Relaxed crystal structures

La4ZrN4 (R-3m), relaxed in r2SCAN:
{"group": "R-3m", "cell": {"a": 3.539, "c": 47.331}, "sites": [["La", "6c", 0, 0, 0.2092], ["La", "6c", 0, 0, 0.3936], ["Zr", "3a", 0, 0, 0], ["N", "6c", 0, 0, 0.096], ["N", "6c", 0, 0, 0.3084]]}

La4ZrN4 (C2/m), relaxed in r2SCAN:
{"group": "C2/m", "cell": {"a": 12.191, "b": 3.55, "c": 9.1, "beta": 120.93}, "sites": [["Zr", "2a", 0, 0, 0], ["La", "4i", 0.3957, 0, 0.621], ["La", "4i", 0.2089, 0, 0.8152], ["N", "4i", 0.585, 0, 0.9164], ["N", "4i", 0.1808, 0, 0.2683]]}

HfTi3N4 (Cmmm), relaxed in LDA:
{"group": "Cmmm", "cell": {"a": 6.014, "b": 8.509, "c": 3.015}, "sites": [["Hf", "2a", 0, 0, 0], ["Ti", "2b", 0.5, 0, 0], ["Ti", "4f", 0.25, 0.25, 0.5], ["N", "4h", 0.2587, 0, 0.5], ["N", "4i", 0, 0.2544, 0]]}
